B2S2Te (P-3m1)

The formula and the starting structure were drawn at random, so another structure may well be more stable.

We optimised the atoms and lattice with plane-wave PBE+D3(BJ) in GPAW, keeping the symmetry.

Computing times, on virtual CPUs of a shared server
Method | k-points | One run
PBE+D3(BJ) (GPAW) | 13×13×4 | 1.8 min on 2 CPUs
One run is the wall time to compute the 5-atom cell from scratch, at fixed geometry with those k-points, plus any analysis of its bands, orbitals and charges, which differs between methods.

The density of states is a broadened average over interpolated bands, and can be 20% or more from the value at the Fermi level itself. The formation energy's elemental references include the S8 molecule.

Method | Formation energy (eV/atom) | Volume per atom (Å³) | Density of states at E_F (states/eV per atom)
PBE+D3(BJ) | 0.042 | 15.87 | 0.28

It has no band gap in PBE+D3(BJ).

In PBE+D3(BJ) it is unstable against its elements.

The crystal is trigonal (P-3m1). Its primitive cell in fractional coordinates:
a, b, c = 3.097, 3.097, 9.555 Å; α, β, γ = 90°, 90°, 120°
B 0 0 0.7619
B 0 0 0.2381
S 0.3333 0.6667 0.8391
S 0.6667 0.3333 0.1609
Te 0 0 0.5